Relaxed point defects in Ga4Sb2TeGe (I-4)

Each is one defect in a periodic cell, named by the atoms that it adds and removes. Nearby atoms may have rearranged, and its site needn't be the most stable one. Unless it was free, the lattice is the bulk crystal's, which may come from another functional.

One Ga vacancy (Ga31Ge8Sb16Te8), relaxed in r2SCAN+rVV10:
63
Lattice="-12.0494 0 0 0 -12.0494 0 18.0741 18.0741 12.0208" pbc="T T T"
Te -2.988 -9.041 0.005
Sb -0.004 -6.057 0.011
Te -9.115 -9.155 0.088
Sb 0.253 0.15 0.257
Ga -7.646 -7.433 1.537
Ga -7.596 -1.389 1.527
Ga 1.548 -4.651 1.624
Ga -4.447 -4.645 1.609
Ga -1.526 -1.302 1.565
Ga -4.471 1.382 1.621
Ga -1.482 -7.488 1.704
Sb 0.177 2.806 2.815
Ge -3.003 -6.053 3.002
Ge 2.995 -6.055 2.981
Sb -6.032 -2.999 2.998
Sb -0.065 -3.029 2.969
Ge -2.999 0.02 2.998
Sb -6.051 3.036 2.959
Ge 3.045 -0.145 3.088
Ga -1.6 1.553 4.304
Ga 1.544 4.521 4.303
Ga -1.655 -4.584 4.405
Ga 4.364 -4.581 4.357
Ga 1.501 -1.492 4.408
Ga -4.393 -1.426 4.378
Ga 4.361 1.511 4.367
Ga -4.419 4.569 4.382
Sb 3.019 -3.001 6
Sb 9.017 -3.003 6.009
Te -0.042 0.033 6.003
Te 6 0.014 6.002
Sb -3.013 3.023 5.995
Sb 2.974 3.053 5.989
Te 0.006 6.026 6.009
Te 6.009 6.044 6.002
Ga 1.458 1.635 7.625
Ga 7.488 1.653 7.645
Ga 4.56 4.395 7.635
Ga 10.577 4.414 7.633
Ga 10.592 10.424 7.634
Ga 1.464 7.654 7.654
Ga 7.473 7.664 7.654
Ga 4.578 10.41 7.656
Ge 6.024 3.034 9.028
Ge 12.046 3.025 8.993
Sb 9.024 6.03 9.034
Ge 12.049 9.041 9.01
Sb 9.029 12.042 9.02
Sb 3.014 12.056 9.013
Sb 3.063 6.048 9.054
Ge 6.033 9.033 9.06
Ga 13.43 4.478 10.384
Ga 10.606 7.666 10.418
Ga 13.441 10.485 10.4
Ga 4.659 13.599 10.407
Ga 10.682 13.606 10.383
Ga 7.314 4.557 10.461
Ga 4.767 7.516 10.527
Ga 7.47 10.442 10.462
Sb 12.038 6.062 11.978
Sb 12.053 12.049 12.012
Te 9.012 15.051 11.981
Te 15.072 15.081 12.008
